Relaxed structures from a DFT study of gaseous Sb(SiH3); name: (silyl)antimony

They can include metastable forms and fragments. An ion may have rearranged or come apart. Learned potentials proposed many of the starting structures.

The neutral form of Sb(SiH3) (3 H, 1 Sb and 1 Si atoms, triplet), relaxed in ωB97X-D3(BJ):
5
pbc="F F F"
Sb 0.853 -0.418 2.134
Si -0.071 0.035 -0.177
H -0.402 1.474 -0.332
H 0.925 -0.332 -1.216
H -1.305 -0.759 -0.408

The cation of Sb(SiH3) (3 H, 1 Sb and 1 Si atoms, charge +1, doublet), relaxed in ωB97X-D3(BJ):
5
pbc="F F F"
Sb 0.923 -0.442 2.011
Si -0.166 0.076 -0.244
H -0.403 1.527 -0.325
H 1.001 -0.38 -1.044
H -1.355 -0.781 -0.397

The anion of Sb(SiH3) (3 H, 1 Sb and 1 Si atoms, charge -1, doublet), relaxed in ωB97X-D3(BJ):
5
pbc="F F F"
Sb 0.873 -0.385 2.183
Si -0.036 -0.006 -0.103
H -0.386 1.44 -0.326
H 0.854 -0.324 -1.276
H -1.305 -0.726 -0.478
